Relaxed point defects in InPO4 (Cmcm)

Each is one defect in a periodic cell, named by the atoms that it adds and removes. Nearby atoms may have rearranged, and its site needn't be the most stable one. Unless it was free, the lattice is the bulk crystal's, which may come from another functional.

P in place of one O atom (In16O63P17, charge +2, atomic moments summing to 0.6 μB), loosely relaxed in r2SCAN+rVV10:
96
Lattice="10.6613 0 0 5.3306 -7.9566 -6.7763 5.3306 7.9566 -6.7763" pbc="T T T"
In 15.988 -0.011 -13.476
P 18.669 -1.173 -11.867
O 19.99 -0.314 -11.906
P 13.355 -1.141 -11.798
O 12.088 -0.204 -11.794
O 14.622 -0.237 -11.816
O 17.441 -0.197 -11.85
O 10.561 2.052 -10.767
O 18.655 -1.943 -10.568
O 16.002 2.073 -10.596
O 13.344 -1.933 -10.52
In 10.633 0.01 -10.167
In 13.285 3.956 -10.182
In 16.038 0.031 -10.138
O 10.669 -2.058 -9.784
O 15.973 -2.023 -9.752
O 13.24 1.918 -9.803
O 8.022 1.969 -9.776
O 9.388 -3.766 -8.503
O 11.927 -3.795 -8.504
O 17.244 -3.718 -8.452
P 10.653 -2.851 -8.509
O 9.274 0.25 -8.498
O 12.035 0.214 -8.498
O 6.732 0.278 -8.468
O 14.602 0.277 -8.496
P 13.301 1.141 -8.5
P 8.009 1.181 -8.483
O 14.682 4.069 -8.534
O 17.248 4.083 -8.474
O 11.897 4.243 -8.486
O 9.356 4.292 -8.493
P 15.955 4.95 -8.494
P 10.646 5.179 -8.454
O 14.705 -3.701 -8.396
P 15.994 -2.774 -8.447
O 7.737 -6.02 -7.169
O 13.9 -5.999 -7.195
O 10.703 -2.092 -7.197
O 16.005 -1.98 -7.167
O 13.286 1.924 -7.207
O 8.03 1.951 -7.186
O 15.921 5.618 -7.127
O 10.635 5.923 -7.137
P 15.604 -5.925 -7.048
In 8.053 -3.93 -6.823
In 13.156 -3.718 -6.786
In 10.648 -0.016 -6.798
In 5.338 0.059 -6.766
In 13.299 3.95 -6.777
In 8.018 3.984 -6.759
In 5.54 7.563 -6.764
O 10.723 -5.888 -6.41
O 7.99 -1.903 -6.399
O 13.377 -1.731 -6.428
O 10.641 2.018 -6.359
O 5.349 2.085 -6.353
O 13.287 5.995 -6.379
O 7.935 6.054 -6.335
O 6.528 -4.152 -5.174
P 10.649 -5.11 -5.112
P 5.205 -4.923 -5.113
O 9.348 -4.244 -5.124
O 11.901 -4.153 -5.111
O 14.611 -4.033 -5.087
P 7.993 -1.149 -5.085
P 13.353 -1.034 -5.081
O 9.294 -0.278 -5.074
O 12.061 -0.162 -5.093
P 10.655 2.786 -5.061
P 5.34 2.876 -5.066
O 9.391 3.719 -5.059
O 11.925 3.699 -5.07
O 4.047 3.75 -5.069
O 6.615 3.785 -5.068
O 6.741 -0.212 -5.05
O 14.616 -0.13 -5.034
O 7.983 -1.978 -3.82
O 13.315 -1.888 -3.838
O 10.649 1.996 -3.768
O 5.37 2.107 -3.757
In 13.249 -3.923 -3.359
In 10.722 -0.088 -3.43
In 5.334 0.089 -3.355
In 8.023 3.978 -3.404
In 13.293 3.962 -3.409
O 2.632 1.917 -2.958
O 10.677 -2.134 -2.944
O 5.342 -1.929 -2.93
O 8.075 1.933 -2.943
O 9.249 0.007 -1.811
P 8.126 1.036 -1.758
O 1.486 0.062 -1.745
P 2.638 1.125 -1.677
O 3.99 0.358 -1.599
O 6.771 0.402 -1.511

P in place of one O atom (In16O63P17, charge +4, atomic moments summing to 0.6 μB), loosely relaxed in r2SCAN+rVV10:
96
Lattice="10.6613 0 0 5.3306 -7.9566 -6.7763 5.3306 7.9566 -6.7763" pbc="T T T"
In 16.026 -0.005 -13.54
P 13.392 -1.146 -11.858
P 18.69 -1.045 -11.858
O 12.094 -0.254 -11.86
O 14.654 -0.215 -11.857
O 17.403 -0.167 -11.858
O 19.942 -0.026 -11.856
O 13.417 -1.918 -10.558
O 18.729 -1.842 -10.575
O 10.66 2.026 -10.561
O 15.966 2.072 -10.545
In 18.652 -3.92 -10.205
In 16.028 -0.003 -10.175
In 10.754 -0.088 -10.141
In 18.428 4.014 -10.109
In 13.555 3.869 -10.018
O 10.703 -2.105 -9.889
O 13.237 1.861 -9.838
O 8.003 1.955 -9.784
O 16.069 -2.002 -9.589
O 9.439 -3.759 -8.585
O 11.946 -3.779 -8.572
P 10.703 -2.841 -8.579
O 11.969 4.205 -8.579
O 9.41 4.274 -8.61
P 10.705 5.109 -8.584
O 9.262 0.21 -8.517
O 14.557 0.211 -8.537
P 13.294 1.14 -8.499
P 8.016 1.165 -8.484
O 6.642 -3.75 -8.361
P 16.037 -2.85 -8.356
O 12.036 0.231 -8.435
O 6.702 0.305 -8.439
O 6.612 4.172 -8.368
O 14.766 4.201 -8.357
P 16.034 5.114 -8.362
O 14.743 -3.685 -8.327
O 10.721 -2.053 -7.287
O 13.401 1.984 -7.255
O 10.743 5.952 -7.347
O 13.331 -6.004 -7.158
O 8.099 1.956 -7.199
O 7.899 -6.096 -7.101
O 16.036 5.851 -7.053
O 16.103 -1.986 -7.023
In 8.231 -4.092 -6.923
In 15.835 0.203 -6.876
In 13.096 -3.945 -6.829
In 10.61 0.003 -6.799
In 8.094 3.99 -6.76
In 5.418 7.867 -6.8
In 13.32 4.039 -6.737
O 5.324 -5.933 -6.382
O 10.632 -5.886 -6.393
O 8.161 -2.094 -6.379
O 13.41 -1.937 -6.366
O 10.745 2.028 -6.372
O 5.45 2.133 -6.366
O 8.088 6.039 -6.383
O 13.4 6.119 -6.367
P 4.705 -5.611 -5.082
P 10.605 -5.143 -5.081
O 14.419 -4.45 -5.082
O 9.256 -4.315 -5.08
O 11.784 -4.121 -5.082
P 5.633 -2.357 -5.095
P 8.123 -1.343 -5.082
P 13.299 -1.138 -5.084
O 6.518 -0.828 -5.086
O 11.965 -0.336 -5.083
O 9.116 -0.185 -5.085
O 14.537 -0.138 -5.085
P 10.717 2.81 -5.082
P 5.403 2.938 -5.082
O 9.452 3.725 -5.082
O 4.086 3.772 -5.082
O 6.66 3.847 -5.08
O 11.966 3.768 -5.082
O 8.162 -2.087 -3.781
O 13.413 -1.936 -3.801
O 10.745 2.028 -3.79
O 5.448 2.125 -3.803
In 10.607 0.002 -3.366
In 8.096 3.989 -3.403
In 5.169 0.197 -3.288
O 5.443 -1.985 -3.139
O 8.097 1.956 -2.965
O 10.727 -2.055 -2.879
O 2.74 1.983 -2.908
O 1.372 0.231 -1.73
O 6.699 0.302 -1.728
P 2.629 1.139 -1.664
P 8.013 1.163 -1.682
O 3.893 0.211 -1.624
O 9.257 0.205 -1.649

P in place of one In atom (In15O64P17, charge +2), loosely relaxed in r2SCAN+rVV10:
96
Lattice="10.6613 0 0 5.3306 -7.9566 -6.7763 5.3306 7.9566 -6.7763" pbc="T T T"
O 11.88 -0.274 -12.246
O 20.107 -0.276 -12.246
P 13.258 -1.165 -12.06
P 18.728 -1.166 -12.061
O 17.496 -0.214 -11.951
O 14.49 -0.215 -11.949
O 13.115 -1.873 -10.737
O 18.869 -1.875 -10.739
O 10.661 1.844 -10.61
O 15.992 2.028 -10.585
In 10.666 -0.143 -10.188
In 15.995 0 -10.208
O 10.66 -2.137 -9.815
O 15.992 -2.041 -9.826
O 7.984 1.957 -9.759
O 13.336 1.957 -9.76
O 9.384 -3.778 -8.487
O 11.941 -3.776 -8.487
O 14.71 -3.703 -8.5
O 17.276 -3.701 -8.499
P 10.661 -2.874 -8.492
P 15.993 -2.802 -8.51
O 6.725 0.214 -8.511
O 9.273 0.216 -8.508
O 12.054 0.212 -8.508
O 14.602 0.217 -8.511
P 7.997 1.12 -8.496
P 13.329 1.12 -8.496
O 9.393 4.195 -8.493
O 11.929 4.194 -8.495
P 10.661 5.117 -8.472
O 14.743 4.443 -8.37
O 17.242 4.444 -8.37
P 15.992 5.345 -8.434
O 10.66 -2.051 -7.228
O 15.991 -2.022 -7.218
O 7.995 1.886 -7.187
O 13.329 1.886 -7.187
O 10.663 5.904 -7.183
O 15.993 6.327 -7.17
O 8.013 -5.972 -7.029
O 13.308 -5.971 -7.032
In 8.018 -3.907 -6.775
In 13.306 -3.906 -6.776
In 10.664 0.001 -6.781
In 15.994 0.001 -6.781
In 8.016 3.905 -6.782
In 13.304 3.905 -6.784
O 8.016 5.97 -6.529
O 13.309 5.97 -6.531
O 5.331 -6.324 -6.393
O 10.66 -5.903 -6.378
O 7.992 -1.888 -6.372
O 13.327 -1.887 -6.374
O 5.331 2.024 -6.344
O 10.662 2.052 -6.332
O 6.58 -4.444 -5.19
O 14.743 -4.445 -5.19
P 5.331 -5.347 -5.125
P 10.661 -5.117 -5.087
O 9.394 -4.194 -5.064
O 11.93 -4.196 -5.065
P 7.995 -1.121 -5.064
P 13.329 -1.121 -5.065
O 6.724 -0.215 -5.05
O 9.272 -0.215 -5.054
O 12.053 -0.214 -5.053
O 14.601 -0.217 -5.051
P 10.661 2.874 -5.067
O 4.046 3.702 -5.061
O 6.612 3.704 -5.06
O 9.383 3.776 -5.072
O 11.939 3.778 -5.071
P 5.33 2.802 -5.05
O 7.987 -1.954 -3.799
O 13.339 -1.956 -3.801
O 5.33 2.039 -3.736
O 10.662 2.136 -3.745
In 7.996 -3.977 -3.391
In 13.327 -3.978 -3.392
In 5.33 -0.002 -3.352
In 10.66 0.142 -3.374
In 7.995 3.979 -3.393
In 13.328 3.98 -3.392
O 5.331 -2.029 -2.976
O 10.662 -1.847 -2.951
O 2.456 1.877 -2.821
O 8.206 1.875 -2.824
O 3.825 0.213 -1.612
O 6.835 0.214 -1.612
P 2.595 1.166 -1.5
P 8.066 1.166 -1.502
O 1.214 0.278 -1.316
O 9.445 0.275 -1.317
In 5.33 0.001 -0.006
P 10.66 0.001 -0.003

P in place of one In atom (In15O64P17, charge +1, atomic moments summing to 0.9 μB), loosely relaxed in r2SCAN+rVV10:
96
Lattice="10.6613 0 0 5.3306 -7.9566 -6.7763 5.3306 7.9566 -6.7763" pbc="T T T"
O 11.964 -0.275 -12.065
O 20.021 -0.276 -12.06
P 13.296 -1.168 -11.969
P 18.689 -1.168 -11.967
O 14.545 -0.23 -11.904
O 17.44 -0.228 -11.905
O 13.226 -1.913 -10.656
O 18.754 -1.914 -10.656
O 10.661 1.933 -10.583
O 15.992 2.037 -10.57
In 10.662 -0.084 -10.199
In 15.993 -0.004 -10.195
O 10.66 -2.092 -9.801
O 15.99 -2.045 -9.794
O 7.983 1.949 -9.763
O 13.337 1.949 -9.764
O 9.389 -3.756 -8.485
O 11.938 -3.751 -8.484
O 14.718 -3.725 -8.482
O 17.272 -3.72 -8.482
P 10.662 -2.848 -8.491
P 15.994 -2.817 -8.49
O 6.723 0.223 -8.495
O 9.271 0.225 -8.5
O 12.053 0.224 -8.5
O 14.6 0.224 -8.495
P 7.996 1.131 -8.49
P 13.327 1.131 -8.49
O 9.394 4.201 -8.492
O 11.93 4.2 -8.493
P 10.662 5.121 -8.481
O 14.732 4.37 -8.4
O 17.252 4.37 -8.401
P 15.992 5.276 -8.447
O 10.66 -2.043 -7.214
O 15.992 -2.03 -7.2
O 7.996 1.905 -7.188
O 13.328 1.907 -7.189
O 10.663 5.907 -7.192
O 15.992 6.209 -7.185
O 8.022 -5.982 -7.104
O 13.298 -5.981 -7.104
In 8.021 -3.932 -6.778
In 13.307 -3.933 -6.78
In 10.661 0 -6.781
In 15.993 0 -6.779
In 8.017 3.932 -6.782
In 13.304 3.934 -6.781
O 8.024 5.982 -6.458
O 13.3 5.983 -6.457
O 5.331 -6.209 -6.375
O 10.66 -5.907 -6.369
O 7.994 -1.906 -6.372
O 13.325 -1.905 -6.373
O 5.331 2.031 -6.361
O 10.662 2.042 -6.347
O 4.072 -4.369 -5.16
O 6.592 -4.37 -5.161
P 5.332 -5.276 -5.113
P 10.662 -5.121 -5.08
O 9.396 -4.199 -5.068
O 11.932 -4.203 -5.068
P 7.995 -1.131 -5.071
P 13.326 -1.131 -5.071
O 6.724 -0.223 -5.064
O 9.271 -0.225 -5.06
O 12.051 -0.226 -5.06
O 14.599 -0.224 -5.065
P 5.331 2.816 -5.07
P 10.662 2.847 -5.07
O 4.054 3.723 -5.079
O 6.609 3.722 -5.078
O 9.387 3.753 -5.078
O 11.936 3.754 -5.076
O 13.338 -1.951 -3.799
O 7.986 -1.949 -3.797
O 5.331 2.045 -3.765
O 10.662 2.093 -3.76
In 2.667 -3.979 -3.391
In 7.997 -3.978 -3.393
In 5.33 0.005 -3.366
In 10.659 0.086 -3.36
In 7.999 3.977 -3.392
In 13.328 3.978 -3.393
O 5.33 -2.036 -2.989
O 10.66 -1.932 -2.976
O 2.568 1.913 -2.905
O 8.097 1.911 -2.906
O 3.883 0.228 -1.655
O 6.777 0.229 -1.656
P 2.634 1.168 -1.593
P 8.027 1.168 -1.592
O 1.301 0.276 -1.497
O 9.359 0.275 -1.495
In 5.332 0 -0.003
P 10.661 0.001 -0.004

In in place of one O atom (In17O63P16, charge +1), loosely relaxed in r2SCAN+rVV10:
96
Lattice="10.6613 0 0 5.3306 -7.9566 -6.7763 5.3306 7.9566 -6.7763" pbc="T T T"
In 15.991 0.017 -13.508
P 13.342 -1.149 -11.805
P 18.644 -1.149 -11.807
O 12.07 -0.25 -11.799
O 19.917 -0.254 -11.8
O 14.606 -0.224 -11.825
O 17.382 -0.221 -11.829
O 10.66 2.14 -10.742
O 13.37 -1.931 -10.508
O 18.609 -1.932 -10.511
O 15.99 2.04 -10.54
In 10.661 0.102 -10.187
In 15.996 0.002 -10.139
In 8.024 4.012 -10.122
In 13.298 4.012 -10.123
O 10.66 -1.987 -9.75
O 8.024 1.951 -9.763
O 13.295 1.951 -9.764
O 15.991 -2.063 -9.743
O 9.394 -3.726 -8.482
O 11.927 -3.726 -8.482
P 10.66 -2.792 -8.483
O 6.732 0.253 -8.472
O 9.285 0.255 -8.487
O 12.04 0.251 -8.488
O 14.593 0.256 -8.473
P 8.008 1.163 -8.474
P 13.315 1.162 -8.475
O 14.706 4.097 -8.476
O 17.28 4.1 -8.475
P 15.993 4.974 -8.471
O 14.773 -3.809 -8.391
O 17.21 -3.806 -8.389
P 15.991 -2.784 -8.432
O 9.395 4.244 -8.426
O 11.931 4.246 -8.426
P 10.663 5.16 -8.425
In 15.991 -5.697 -7.544
O 7.773 -5.992 -7.325
O 13.55 -5.993 -7.324
O 10.661 -2.055 -7.163
O 15.989 -1.985 -7.17
O 8.017 1.929 -7.172
O 13.304 1.928 -7.172
O 15.992 5.674 -7.124
O 10.662 5.944 -7.136
In 10.663 0.015 -6.8
In 5.331 0.073 -6.778
In 15.995 7.673 -6.79
In 8.144 -3.934 -6.738
In 13.174 -3.935 -6.738
In 8.014 3.967 -6.747
In 13.313 3.966 -6.747
O 10.662 -5.877 -6.357
O 7.992 -1.891 -6.417
O 13.327 -1.892 -6.416
O 5.33 2.111 -6.405
O 10.659 2.028 -6.284
O 7.999 6.015 -6.318
O 13.325 6.013 -6.32
P 5.329 -4.874 -5.165
O 4.004 -4.025 -5.06
O 6.655 -4.025 -5.06
P 7.995 -1.124 -5.109
P 13.327 -1.124 -5.108
O 6.724 -0.213 -5.098
O 9.276 -0.228 -5.116
O 12.047 -0.227 -5.116
O 14.599 -0.214 -5.099
P 5.331 2.866 -5.095
O 4.063 3.779 -5.082
O 6.6 3.777 -5.082
P 10.66 -5.123 -5.039
O 9.394 -4.21 -5.038
O 11.923 -4.208 -5.037
P 10.661 2.819 -5.002
O 9.393 3.733 -5.018
O 11.931 3.731 -5.019
O 8.007 -1.916 -3.826
O 13.316 -1.914 -3.824
O 5.331 2.055 -3.824
O 10.661 2.031 -3.69
In 10.661 -0.107 -3.435
In 5.33 0.013 -3.412
In 2.702 3.989 -3.396
In 7.959 3.988 -3.397
O 7.953 1.95 -3.072
O 2.706 1.951 -3.072
O 10.661 -2.145 -2.947
O 5.331 -2.013 -2.942
O 1.588 0.041 -1.956
O 9.074 0.042 -1.953
P 2.691 1.104 -1.822
P 7.97 1.103 -1.821
O 4.032 0.359 -1.666
O 6.629 0.358 -1.666

In in place of one O atom (In17O63P16, charge +3), loosely relaxed in r2SCAN+rVV10:
96
Lattice="10.6613 0 0 5.3306 -7.9566 -6.7763 5.3306 7.9566 -6.7763" pbc="T T T"
In 15.991 -0.022 -13.473
O 12.042 -0.256 -11.869
O 19.942 -0.259 -11.868
P 13.341 -1.161 -11.835
P 18.642 -1.162 -11.835
O 14.585 -0.227 -11.834
O 17.399 -0.226 -11.835
O 10.661 2.001 -10.916
O 13.332 -1.928 -10.536
O 18.65 -1.93 -10.538
O 15.99 2.062 -10.547
In 8.069 3.935 -10.177
In 13.256 3.935 -10.178
In 10.662 0.066 -10.143
In 15.992 0.051 -10.127
O 10.661 -2.007 -9.783
O 15.992 -2.011 -9.784
O 8.091 1.894 -9.774
O 13.229 1.894 -9.773
O 9.399 -3.738 -8.512
O 11.927 -3.735 -8.509
P 10.662 -2.805 -8.512
P 15.993 -2.731 -8.478
O 9.293 0.205 -8.451
O 6.732 0.261 -8.458
O 14.59 0.262 -8.458
P 8.028 1.135 -8.463
P 13.295 1.135 -8.462
O 14.7 4.035 -8.548
O 17.287 4.038 -8.547
O 9.399 4.225 -8.455
O 11.927 4.228 -8.454
P 15.992 4.883 -8.486
O 14.771 -3.768 -8.448
O 17.213 -3.766 -8.448
O 12.029 0.206 -8.45
P 10.662 5.148 -8.429
In 15.992 -5.601 -7.907
O 7.854 -5.885 -7.188
O 13.467 -5.888 -7.184
O 10.66 -2.093 -7.174
O 15.992 -1.979 -7.19
O 8.056 1.919 -7.17
O 13.267 1.919 -7.168
O 15.99 5.48 -7.077
O 10.66 5.905 -7.12
In 8.189 -3.831 -6.753
In 13.138 -3.832 -6.75
In 10.661 -0.03 -6.757
In 5.331 0.059 -6.754
In 8.013 3.948 -6.771
In 13.313 3.947 -6.772
In 5.33 7.43 -6.676
O 10.658 -5.9 -6.364
O 7.98 -1.821 -6.4
O 13.343 -1.82 -6.402
O 5.331 2.08 -6.378
O 7.97 6.002 -6.352
O 13.349 6.002 -6.353
O 10.659 1.937 -6.11
P 5.332 -5.027 -5.322
O 6.62 -4.156 -5.225
O 14.707 -4.153 -5.223
P 10.661 -5.12 -5.06
O 9.4 -4.194 -5.051
P 7.975 -1.117 -5.055
P 13.347 -1.117 -5.056
P 5.332 2.842 -5.076
O 4.056 3.747 -5.081
O 6.607 3.746 -5.08
O 11.925 -4.199 -5.05
O 6.72 -0.196 -5.031
O 9.274 -0.238 -5.024
O 12.05 -0.238 -5.025
O 14.603 -0.197 -5.031
O 9.39 3.711 -4.966
O 11.933 3.709 -4.967
P 10.661 2.818 -4.903
O 7.985 -1.972 -3.81
O 13.335 -1.973 -3.812
O 5.331 2.066 -3.773
O 10.661 2.074 -3.518
In 10.662 -0.115 -3.414
In 5.332 0.029 -3.356
In 2.735 3.977 -3.413
In 7.928 3.979 -3.411
O 2.655 1.916 -2.95
O 5.33 -1.987 -2.923
O 8.005 1.918 -2.947
O 10.66 -2.078 -2.84
O 1.299 0.345 -1.582
O 3.908 0.26 -1.583
O 6.755 0.258 -1.581
O 9.365 0.349 -1.582
P 2.681 1.178 -1.639
P 7.98 1.179 -1.637

In in place of one O atom (In17O63P16, charge +5), loosely relaxed in r2SCAN+rVV10:
96
Lattice="10.6613 0 0 5.3306 -7.9566 -6.7763 5.3306 7.9566 -6.7763" pbc="T T T"
P 13.426 -1.193 -11.877
P 18.669 -0.824 -11.886
O 12.133 -0.284 -11.902
O 14.673 -0.247 -11.877
O 17.355 -0.022 -11.893
O 19.874 0.386 -11.883
P 9.875 1.953 -11.843
O 18.811 -1.6 -10.604
O 10.674 1.923 -10.571
O 13.4 -1.923 -10.549
O 15.947 2.072 -10.545
In 18.641 -3.734 -10.207
In 15.994 0 -10.161
In 11.049 -0.066 -10.064
In 18.343 3.915 -10.075
In 13.557 3.969 -9.968
O 10.687 -2.059 -9.818
O 8.012 1.891 -9.798
O 16.068 -2.052 -9.735
O 13.275 1.928 -9.734
O 11.85 -3.851 -8.582
O 9.376 4.203 -8.585
P 10.663 5.054 -8.597
O 9.319 -3.614 -8.482
P 10.672 -2.826 -8.523
P 15.985 -2.847 -8.46
O 6.822 0.149 -8.498
O 9.378 0.216 -8.535
P 8.086 1.086 -8.509
O 11.948 4.181 -8.53
O 14.694 -3.693 -8.39
O 17.268 -3.735 -8.403
O 14.714 0.37 -8.424
P 13.401 1.227 -8.381
O 12.223 0.189 -8.327
O 6.586 4.143 -8.301
O 14.746 4.284 -8.272
P 16.046 5.138 -8.346
O 10.714 5.965 -7.404
O 7.813 -6.251 -7.252
O 13.367 -6.084 -7.163
O 10.804 -2.075 -7.216
O 16.022 -1.947 -7.176
O 8.031 1.862 -7.207
O 13.38 2.078 -7.149
O 16.096 6.026 -7.14
In 8.108 -4.244 -6.893
In 13.001 -4.089 -6.859
In 10.657 -0.003 -6.82
In 5.474 0.255 -6.839
In 8.104 3.911 -6.747
In 13.285 4.156 -6.694
O 10.543 -5.866 -6.415
O 10.709 2.021 -6.408
O 5.334 2.203 -6.356
O 8.126 5.98 -6.388
O 13.478 6.316 -6.363
O 5.34 -5.959 -6.35
O 13.582 -2.181 -6.23
O 7.288 -2.704 -5.604
O 9.189 -0.764 -5.325
In 5.023 -2.653 -5.222
P 10.562 -5.147 -5.08
O 14.459 -4.594 -5.063
O 9.235 -4.286 -5.068
O 11.775 -4.165 -5.093
O 4.03 -0.393 -5.078
O 12.066 -0.394 -5.143
P 10.707 2.761 -5.085
P 5.344 2.999 -5.066
O 9.433 3.667 -5.054
O 4.081 3.919 -5.057
O 6.647 3.854 -5.082
P 13.337 -1.224 -5.041
O 6.7 -0.407 -5.045
O 11.934 3.755 -5.049
P 7.88 -1.413 -4.857
O 10.713 1.867 -3.868
O 13.434 -2.044 -3.767
O 5.357 2.176 -3.797
In 10.542 -0.169 -3.485
O 8.069 -1.86 -3.427
In 5.448 0.188 -3.359
In 8.042 3.957 -3.413
O 5.381 -2.137 -3.207
O 10.76 -2.19 -2.961
O 8.047 1.91 -2.977
O 2.747 2.134 -3.009
O 12.194 0.125 -2.056
P 2.703 1.139 -1.901
O 4.021 0.307 -1.816
O 6.798 0.198 -1.703
O 9.385 0.238 -1.699
P 8.086 1.1 -1.7
In 0.449 0.076 -0.224
In 5.321 0.009 -0.05

In in place of one O atom (In17O63P16, charge -1), loosely relaxed in r2SCAN+rVV10:
96
Lattice="10.6613 0 0 5.3306 -7.9566 -6.7763 5.3306 7.9566 -6.7763" pbc="T T T"
In 15.99 0.031 -13.502
O 14.637 -0.214 -11.799
O 17.345 -0.221 -11.803
P 13.344 -1.087 -11.716
P 18.638 -1.093 -11.71
O 9.172 -0.146 -11.55
O 12.146 -0.143 -11.563
O 15.993 2.107 -10.557
O 13.422 -1.957 -10.486
O 18.551 -1.962 -10.481
O 10.659 2.248 -10.401
In 8.117 3.924 -10.181
In 13.207 3.922 -10.181
In 15.994 0.097 -10.105
In 10.664 0.157 -10.053
O 10.657 -1.955 -9.707
O 15.987 -1.932 -9.734
O 8.02 1.893 -9.726
O 13.3 1.892 -9.727
O 14.686 4.04 -8.601
O 17.296 4.033 -8.608
O 9.396 -3.742 -8.492
O 11.928 -3.737 -8.495
O 14.703 -3.602 -8.462
O 17.281 -3.602 -8.465
P 10.66 -2.813 -8.471
P 15.994 4.889 -8.519
P 15.992 -2.705 -8.447
O 9.257 0.247 -8.361
O 12.069 0.243 -8.362
O 6.719 0.278 -8.403
O 14.608 0.281 -8.403
P 8.001 1.173 -8.398
P 13.323 1.172 -8.399
O 9.376 4.262 -8.393
O 11.944 4.257 -8.395
P 10.662 5.149 -8.408
In 15.997 -5.912 -7.628
O 7.882 -6.068 -7.285
O 13.454 -6.058 -7.293
O 10.662 -2.09 -7.139
O 15.993 -1.962 -7.14
O 7.986 2.003 -7.139
O 13.336 2.001 -7.139
O 16.004 5.356 -7.074
O 10.668 5.953 -7.129
In 8.053 -3.973 -6.794
In 13.262 -3.969 -6.793
In 7.9 4.07 -6.774
In 13.415 4.066 -6.772
In 10.662 -0.037 -6.709
In 5.333 0.069 -6.726
In 5.315 7.445 -6.623
O 10.661 2.045 -6.458
O 10.668 -5.877 -6.366
O 7.992 -1.926 -6.387
O 13.332 -1.923 -6.388
O 5.331 2.118 -6.373
O 7.897 6.12 -6.265
O 13.44 6.115 -6.26
P 10.66 2.842 -5.177
O 9.392 3.764 -5.152
P 5.328 -5.2 -5.098
P 10.662 -5.079 -5.077
O 4.038 -4.232 -5.133
O 6.619 -4.232 -5.13
O 9.38 -4.196 -5.087
O 11.938 -4.188 -5.085
P 7.999 -1.174 -5.076
P 13.327 -1.171 -5.076
O 12.047 -0.278 -5.05
O 6.741 -0.234 -5.065
O 14.586 -0.232 -5.066
P 5.331 2.87 -5.059
O 11.932 3.758 -5.148
O 9.28 -0.284 -5.049
O 4.061 3.778 -5.039
O 6.601 3.778 -5.039
O 10.656 2.026 -3.906
O 7.961 -1.995 -3.815
O 13.362 -1.991 -3.816
O 5.329 2.033 -3.811
In 5.333 -0.021 -3.403
In 8.048 3.979 -3.405
In 13.279 3.972 -3.401
In 10.667 -0.018 -3.325
O 7.931 1.968 -3.054
O 2.724 1.96 -3.05
O 5.332 -2.055 -2.942
O 10.659 -2.089 -2.879
O 1.669 -0.01 -2
O 8.995 0.001 -2.008
P 2.714 1.082 -1.815
P 7.949 1.09 -1.82
O 4.061 0.33 -1.689
O 6.603 0.336 -1.687

In in place of one O atom (In17O63P16, charge -3), loosely relaxed in r2SCAN+rVV10:
96
Lattice="10.6613 0 0 5.3306 -7.9566 -6.7763 5.3306 7.9566 -6.7763" pbc="T T T"
In 10.657 -0.012 -13.524
P 13.319 -1.176 -11.866
O 12.056 -0.259 -11.86
O 14.573 -0.249 -11.879
P 18.657 -1.177 -11.844
O 17.394 -0.261 -11.845
O 19.932 -0.268 -11.834
O 13.298 -1.974 -10.584
O 18.656 -1.982 -10.567
O 10.673 2.036 -10.583
O 16.063 1.985 -10.563
In 10.723 0.018 -10.153
In 15.949 -0.041 -10.154
In 13.149 3.843 -10.197
In 18.564 3.985 -10.133
O 15.904 -2.117 -10.028
O 10.678 -2.048 -9.8
O 13.37 1.69 -9.769
O 7.998 1.952 -9.738
O 17.082 -3.915 -8.772
P 15.945 -2.893 -8.72
O 11.864 -3.891 -8.601
P 10.65 -2.896 -8.552
O 9.275 0.212 -8.55
O 9.343 -3.722 -8.527
O 14.602 -3.669 -8.523
O 6.717 0.239 -8.496
P 8.002 1.115 -8.492
P 15.944 5.109 -8.452
O 12.038 0.133 -8.376
O 14.609 0.088 -8.397
P 13.337 1.009 -8.429
O 14.687 4.212 -8.444
O 17.202 4.169 -8.445
O 9.259 4.256 -8.36
P 10.605 5.036 -8.163
O 11.72 4 -8.069
O 16.133 -1.997 -7.529
O 13.408 -6.019 -7.258
O 8.19 -6.081 -7.211
O 10.827 -2.17 -7.237
O 8.059 1.879 -7.192
O 13.38 1.867 -7.194
O 15.989 5.901 -7.16
O 10.563 5.873 -6.899
In 13.095 -4.022 -6.808
In 10.494 -0.133 -6.752
In 13.362 3.917 -6.766
In 7.894 -3.938 -6.739
In 5.38 -0.052 -6.727
In 7.908 3.904 -6.745
O 5.398 -5.945 -6.361
O 13.514 -2.034 -6.353
O 8.438 -1.259 -6.385
O 5.297 2.064 -6.418
O 7.944 5.967 -6.358
O 13.341 5.996 -6.361
O 10.868 -5.944 -6.345
O 10.771 1.944 -6.347
O 6.913 0.368 -5.235
P 10.664 -5.15 -5.06
P 5.111 -5.109 -5.1
O 14.234 -4.732 -5.112
O 9.376 -4.368 -5.11
In 6.004 -2.752 -5.079
P 13.372 -1.173 -5.111
P 8.149 -0.572 -5.058
O 11.99 -0.464 -5.12
O 14.475 -0.088 -5.14
P 5.306 2.755 -5.075
P 10.713 2.778 -5.095
O 9.389 3.631 -5.122
O 4.057 3.699 -5.055
O 6.578 3.684 -5.056
O 11.944 3.744 -5.119
O 11.807 -4.085 -5.022
O 9.441 0.264 -4.876
O 13.491 -1.949 -3.804
O 7.926 -1.331 -3.786
O 5.298 1.948 -3.806
O 10.785 2.108 -3.741
In 5.523 -0.178 -3.513
In 8.018 3.91 -3.436
In 13.296 3.895 -3.409
In 10.821 0.04 -3.317
O 10.677 -2.043 -2.952
O 2.7 1.835 -3.006
O 8.03 1.865 -3.028
O 5.436 -2.086 -2.626
O 4.038 0.15 -1.767
O 6.762 0.217 -1.679
O 9.326 0.211 -1.691
P 2.784 1.077 -1.7
P 8.042 1.1 -1.729
O 1.489 0.173 -1.636
In 5.347 -0.008 -0.022
